Relaxed structures from a DFT study of RuO adsorbed on Ru(10-11)

They can include metastable forms and reference structures, such as a clean host or a free molecule. Learned potentials proposed many of the starting structures, and made any amorphous part.

A slab (ORu57), relaxed in rev-vdW-DF2 with the first 28 atoms held:
58
Lattice="9.7555 0 0 -4.8777 9.4871 0 0 0 22.5" pbc="T T F"
Ru 3.493 0 6
Ru 8.371 1.355 6
Ru 3.493 2.711 6
Ru -1.385 4.066 6
Ru 3.493 5.421 6
Ru -1.385 6.777 6
Ru 3.493 8.132 6
Ru 0.866 0 6.343
Ru 5.743 1.355 6.343
Ru 0.866 2.711 6.343
Ru 5.744 4.066 6.343
Ru 0.866 5.421 6.343
Ru 5.744 6.777 6.343
Ru 0.866 8.132 6.343
Ru 7.241 0 8.058
Ru 2.363 1.355 8.058
Ru 7.241 2.711 8.058
Ru 2.363 4.066 8.058
Ru -2.515 5.421 8.058
Ru 2.363 6.777 8.058
Ru -2.515 8.132 8.058
Ru 4.614 0 8.401
Ru -0.264 1.355 8.401
Ru 4.614 2.711 8.401
Ru -0.264 4.066 8.401
Ru 4.614 5.421 8.401
Ru -0.264 6.777 8.401
Ru 4.614 8.132 8.401
Ru 1.239 0 10.123
Ru 6.103 1.372 10.148
Ru 6.103 4.064 10.148
Ru 1.237 5.436 10.123
Ru 1.232 2.717 10.157
Ru 6.092 6.779 10.151
Ru 1.215 8.145 10.152
Ru 8.356 0.013 10.482
Ru 3.474 1.361 10.485
Ru 8.351 2.717 10.499
Ru 3.474 4.071 10.485
Ru -1.4 5.417 10.486
Ru 3.469 6.789 10.485
Ru -1.406 8.131 10.485
Ru 4.999 0.002 12.141
Ru 5.032 2.715 12.141
Ru 4.994 5.429 12.141
Ru 0.129 6.779 12.138
Ru 5.013 8.143 12.139
Ru 0.137 1.356 12.19
Ru 0.141 4.072 12.19
Ru 2.341 -0.001 12.425
Ru 2.374 2.716 12.441
Ru 2.338 5.44 12.424
Ru -2.548 6.782 12.422
Ru 2.335 8.139 12.425
Ru 7.235 1.287 12.503
Ru 7.233 4.148 12.501
Ru -1.075 2.717 13.957
O -0.922 2.715 15.635

A slab (ORu57), relaxed in rev-vdW-DF2 with the first 28 atoms held:
58
Lattice="9.7555 0 0 -4.8777 9.4871 0 0 0 22.5" pbc="T T F"
Ru 3.493 0 6
Ru 8.371 1.355 6
Ru 3.493 2.711 6
Ru -1.385 4.066 6
Ru 3.493 5.421 6
Ru -1.385 6.777 6
Ru 3.493 8.132 6
Ru 0.866 0 6.343
Ru 5.743 1.355 6.343
Ru 0.866 2.711 6.343
Ru 5.744 4.066 6.343
Ru 0.866 5.421 6.343
Ru 5.744 6.777 6.343
Ru 0.866 8.132 6.343
Ru 7.241 0 8.058
Ru 2.363 1.355 8.058
Ru 7.241 2.711 8.058
Ru 2.363 4.066 8.058
Ru -2.515 5.421 8.058
Ru 2.363 6.777 8.058
Ru -2.515 8.132 8.058
Ru 4.614 0 8.401
Ru -0.264 1.355 8.401
Ru 4.614 2.711 8.401
Ru -0.264 4.066 8.401
Ru 4.614 5.421 8.401
Ru -0.264 6.777 8.401
Ru 4.614 8.132 8.401
Ru 1.229 2.715 10.138
Ru 1.242 5.441 10.122
Ru 6.095 6.771 10.148
Ru 1.221 8.15 10.148
Ru -3.634 9.481 10.123
Ru 6.116 1.358 10.172
Ru 6.117 4.076 10.173
Ru 3.474 1.359 10.488
Ru 8.354 2.714 10.476
Ru 3.474 4.072 10.488
Ru -1.399 5.442 10.462
Ru 3.469 6.789 10.493
Ru -1.407 8.132 10.492
Ru 3.479 9.478 10.465
Ru 5.008 0.008 12.146
Ru 4.939 2.715 12.132
Ru 5 5.427 12.15
Ru 0.137 6.78 12.128
Ru 5.02 8.14 12.126
Ru 0.122 1.267 12.166
Ru 0.123 4.167 12.162
Ru 2.349 5.451 12.427
Ru -2.547 6.758 12.422
Ru 2.333 8.156 12.424
Ru -2.525 9.472 12.428
Ru 2.297 2.717 12.454
Ru 7.22 1.356 12.575
Ru 7.221 4.082 12.573
Ru -0.74 2.718 13.884
O 7.055 2.719 14.088

A slab (ORu57), relaxed in rev-vdW-DF2 with the first 28 atoms held:
58
Lattice="9.7555 0 0 -4.8777 9.4871 0 0 0 22.5" pbc="T T F"
Ru 3.493 0 6
Ru 8.371 1.355 6
Ru 3.493 2.711 6
Ru -1.385 4.066 6
Ru 3.493 5.421 6
Ru -1.385 6.777 6
Ru 3.493 8.132 6
Ru 0.866 0 6.343
Ru 5.743 1.355 6.343
Ru 0.866 2.711 6.343
Ru 5.744 4.066 6.343
Ru 0.866 5.421 6.343
Ru 5.744 6.777 6.343
Ru 0.866 8.132 6.343
Ru 7.241 0 8.058
Ru 2.363 1.355 8.058
Ru 7.241 2.711 8.058
Ru 2.363 4.066 8.058
Ru -2.515 5.421 8.058
Ru 2.363 6.777 8.058
Ru -2.515 8.132 8.058
Ru 4.614 0 8.401
Ru -0.264 1.355 8.401
Ru 4.614 2.711 8.401
Ru -0.264 4.066 8.401
Ru 4.614 5.421 8.401
Ru -0.264 6.777 8.401
Ru 4.614 8.132 8.401
Ru 1.222 0.019 10.148
Ru 6.122 1.349 10.123
Ru 6.107 4.07 10.138
Ru 6.12 6.796 10.122
Ru 1.218 8.126 10.148
Ru 1.238 2.714 10.172
Ru 1.24 5.432 10.173
Ru 8.349 0 10.492
Ru 3.479 1.346 10.465
Ru 8.352 2.714 10.489
Ru 3.476 4.069 10.476
Ru -1.404 5.427 10.488
Ru 3.479 6.797 10.462
Ru -1.409 8.144 10.492
Ru 5.019 0.008 12.126
Ru 0.131 1.363 12.146
Ru 0.062 4.07 12.131
Ru 0.124 6.782 12.15
Ru 5.015 8.135 12.128
Ru 5.001 2.621 12.166
Ru 5.002 5.522 12.162
Ru 2.333 0.024 12.424
Ru 7.231 1.34 12.427
Ru -2.528 6.806 12.427
Ru 2.331 8.114 12.422
Ru 7.175 4.072 12.454
Ru 2.343 2.712 12.575
Ru 2.345 5.436 12.574
Ru 4.14 4.073 13.885
O 2.181 4.074 14.09

A slab (ORu57), relaxed in rev-vdW-DF2 with the first 28 atoms held:
58
Lattice="9.7555 0 0 -4.8777 9.4871 0 0 0 22.5" pbc="T T F"
Ru 3.493 0 6
Ru 8.371 1.355 6
Ru 3.493 2.711 6
Ru -1.385 4.066 6
Ru 3.493 5.421 6
Ru -1.385 6.777 6
Ru 3.493 8.132 6
Ru 0.866 0 6.343
Ru 5.743 1.355 6.343
Ru 0.866 2.711 6.343
Ru 5.744 4.066 6.343
Ru 0.866 5.421 6.343
Ru 5.744 6.777 6.343
Ru 0.866 8.132 6.343
Ru 7.241 0 8.058
Ru 2.363 1.355 8.058
Ru 7.241 2.711 8.058
Ru 2.363 4.066 8.058
Ru -2.515 5.421 8.058
Ru 2.363 6.777 8.058
Ru -2.515 8.132 8.058
Ru 4.614 0 8.401
Ru -0.264 1.355 8.401
Ru 4.614 2.711 8.401
Ru -0.264 4.066 8.401
Ru 4.614 5.421 8.401
Ru -0.264 6.777 8.401
Ru 4.614 8.132 8.401
Ru 1.219 0.02 10.146
Ru 6.123 1.356 10.122
Ru 6.113 4.067 10.138
Ru 6.106 6.792 10.14
Ru 1.209 8.128 10.142
Ru 1.223 2.721 10.157
Ru 1.224 5.423 10.161
Ru 8.346 0.003 10.487
Ru 3.477 1.357 10.468
Ru 8.35 2.709 10.485
Ru 3.484 4.081 10.484
Ru -1.41 5.424 10.499
Ru 3.477 6.782 10.472
Ru -1.41 8.132 10.494
Ru 5.015 0.004 12.127
Ru 0.136 1.376 12.149
Ru 0.101 4.059 12.142
Ru 5 8.155 12.13
Ru 4.987 2.616 12.161
Ru 5.015 5.526 12.211
Ru 0.136 6.762 12.152
Ru 2.336 0.024 12.42
Ru 7.216 1.337 12.424
Ru -2.503 6.863 12.431
Ru 2.331 8.123 12.411
Ru 2.366 2.648 12.515
Ru 7.184 4.071 12.512
Ru 2.352 5.473 12.489
Ru 3.884 4.056 13.899
O 5.832 4.71 13.887
